Relaxed surfaces of ZrAu3 (Pmmn)

Miller indices refer to the conventional cell with roughly a = 4.9 Å, b = 6.1 Å, c = 4.9 Å. A slab's termination, or an adsorbate's site, needn't be the most stable one. Unless it was free, the lattice is the bulk crystal's, which may come from another functional.

A (100) slab (12 Au and 4 Zr atoms), relaxed in r2SCAN:
16
Lattice="4.9227 0 0 0 6.1291 0 0 0 22.262" pbc="T T F"
Au 3.24 0.016 7.426
Au 3.24 3.048 7.426
Au 0.776 4.597 7.493
Zr 0.737 1.532 7.645
Zr 4.108 4.597 9.804
Au 1.649 0.039 9.944
Au 1.649 3.026 9.944
Au 4.146 1.532 9.993
Au 3.273 3.104 12.318
Au 0.777 4.597 12.269
Au 3.273 6.09 12.318
Zr 0.815 1.532 12.458
Zr 4.185 4.597 14.617
Au 4.147 1.532 14.769
Au 1.683 3.081 14.836
Au 1.683 6.113 14.836

A (100) slab with Cl added as an adsorbate (24 Au, 1 Cl and 8 Zr atoms), relaxed in r2SCAN with the first 16 atoms held:
33
Lattice="4.9227 6.1291 0 -4.9227 6.1291 0 0 0 22.262" pbc="T T F"
Au -1.683 3.048 6.176
Au 0.776 4.597 6.243
Au -1.683 6.146 6.176
Au 3.24 6.146 6.176
Au -1.683 9.177 6.176
Au 0.776 10.726 6.243
Zr 0.737 1.532 6.395
Zr 0.737 7.661 6.395
Zr -0.815 4.597 8.554
Zr -0.815 10.726 8.554
Au -0.777 1.532 8.743
Au 1.649 3.026 8.694
Au -3.273 6.168 8.694
Au 1.649 6.168 8.694
Au -0.777 7.661 8.743
Au 1.649 9.155 8.694
Au -1.638 3.103 11.041
Au 0.799 4.597 11.017
Au -1.638 6.092 11.042
Au 0.779 10.726 11.033
Au 3.302 6.069 11.083
Au -1.621 9.255 11.084
Zr 0.822 1.536 11.174
Zr 0.822 7.659 11.173
Zr -0.763 4.596 13.32
Au -0.787 1.527 13.497
Au 1.645 3.006 13.52
Au -3.249 6.102 13.527
Au 1.644 6.189 13.52
Au -0.787 7.668 13.495
Au 1.673 9.222 13.526
Zr -0.768 10.728 13.655
Cl -1.14 10.726 15.976
